Relaxed surfaces of Co (Fm-3m)

Miller indices refer to the conventional cell with roughly a = 3.5 Å. A slab's termination, or an adsorbate's site, needn't be the most stable one. Unless it was free, the lattice is the bulk crystal's, which may come from another functional.

A (111) slab (Co8, net moment 14.7 μB), relaxed in r2SCAN+rVV10:
8
Lattice="2.4755 0 0 -1.2378 2.1439 0 0 0 28.1688" pbc="T T F"
Co 0 0 7.075
Co 0 1.429 9.019
Co 1.238 0.715 11.058
Co 0 0 13.072
Co 0 1.429 15.097
Co 1.238 0.715 17.11
Co 0 0 19.15
Co 0 1.429 21.094

A (100) slab (Co9, net moment 16.6 μB), relaxed in r2SCAN+rVV10:
9
Lattice="2.4755 0 0 0 2.4755 0 0 0 28.0236" pbc="T T F"
Co 0 0 7.048
Co 1.238 1.238 8.749
Co 0 0 10.511
Co 1.238 1.238 12.261
Co 0 0 14.012
Co 1.238 1.238 15.763
Co 0 0 17.512
Co 1.238 1.238 19.275
Co 0 0 20.976

A (311) slab (Co14, net moment 26.1 μB), relaxed in r2SCAN+rVV10:
14
Lattice="2.4755 0 0 -1.2378 4.1052 0 0 0 27.7423" pbc="T T F"
Co 0 0.014 7.141
Co 0 2.236 8.028
Co 1.238 0.389 9.14
Co 1.238 2.616 10.157
Co 0 0.751 11.239
Co 0 2.984 12.286
Co 1.238 1.119 13.351
Co 1.238 3.359 14.392
Co 0 1.495 15.456
Co 0 3.728 16.504
Co 1.238 1.862 17.586
Co 1.238 4.089 18.602
Co 0 2.242 19.714
Co 1.238 0.359 20.601

A (221) slab (Co36, net moment 66.2 μB), relaxed in r2SCAN+rVV10:
36
Lattice="2.4755 0 0 0 14.8531 0 0 0 24.5227" pbc="T T F"
Co 0 0.079 7.172
Co 1.238 2.099 7.675
Co 1.238 9.567 7.746
Co 0 11.588 8.206
Co 0 4.127 8.254
Co 1.238 13.61 8.744
Co 1.238 6.169 8.795
Co 0 8.21 9.308
Co 0 0.852 9.353
Co 1.238 2.904 9.942
Co 1.238 10.307 9.919
Co 0 4.962 10.508
Co 0 12.371 10.505
Co 1.238 7.006 11.086
Co 1.238 14.435 11.084
Co 0 1.644 11.698
Co 0 9.058 11.659
Co 1.238 3.721 12.272
Co 1.238 11.132 12.251
Co 0 13.209 12.825
Co 0 5.795 12.864
Co 1.238 0.419 13.438
Co 1.238 7.847 13.436
Co 0 2.483 14.017
Co 0 9.891 14.015
Co 1.238 4.547 14.603
Co 1.238 11.949 14.581
Co 0 6.643 15.215
Co 0 14.002 15.17
Co 1.238 8.685 15.728
Co 1.238 1.243 15.779
Co 0 3.265 16.317
Co 0 10.726 16.269
Co 1.238 5.286 16.777
Co 1.238 12.754 16.848
Co 0 14.774 17.351

A (211) slab (Co15, net moment 27.8 μB), relaxed in r2SCAN+rVV10:
15
Lattice="2.4755 0 0 0 6.0638 0 0 0 24.0247" pbc="T T F"
Co 0 6.02 7.132
Co 1.238 4.052 7.81
Co 0 2.01 8.393
Co 1.238 0.011 9.168
Co 0 4.049 9.88
Co 1.238 2.03 10.554
Co 0 0.003 11.307
Co 1.238 4.043 12.012
Co 0 2.019 12.717
Co 1.238 6.055 13.471
Co 0 4.036 14.145
Co 1.238 2.01 14.857
Co 0 0.011 15.632
Co 1.238 4.033 16.215
Co 0 2.065 16.893

A (221) slab (Co18, net moment 33.1 μB), relaxed in r2SCAN+rVV10:
18
Lattice="2.4755 0 0 0 7.4265 0 0 0 23.9392" pbc="T T F"
Co 0 0.075 7.168
Co 1.238 2.095 7.671
Co 0 4.124 8.214
Co 1.238 6.164 8.734
Co 0 0.83 9.35
Co 1.238 2.895 9.925
Co 0 4.95 10.504
Co 1.238 6.998 11.086
Co 0 1.642 11.685
Co 1.238 3.721 12.254
Co 0 5.792 12.853
Co 1.238 0.414 13.435
Co 0 2.469 14.015
Co 1.238 4.533 14.59
Co 0 6.627 15.206
Co 1.238 1.239 15.725
Co 0 3.269 16.268
Co 1.238 5.288 16.771

A (331) slab (Co14, net moment 25.7 μB), relaxed in r2SCAN+rVV10:
14
Lattice="2.4755 0 0 1.2378 5.3953 0 0 0 24.4611" pbc="T T F"
Co 2.476 0.052 7.176
Co 1.238 2.009 7.855
Co 2.476 3.96 8.601
Co 2.476 0.573 9.423
Co 1.238 2.555 10.227
Co 2.476 4.539 11.015
Co 2.476 1.131 11.833
Co 1.238 3.128 12.628
Co 2.476 5.115 13.446
Co 2.476 1.705 14.234
Co 1.238 3.686 15.039
Co 1.238 0.3 15.86
Co 2.476 2.251 16.606
Co 1.238 4.208 17.285
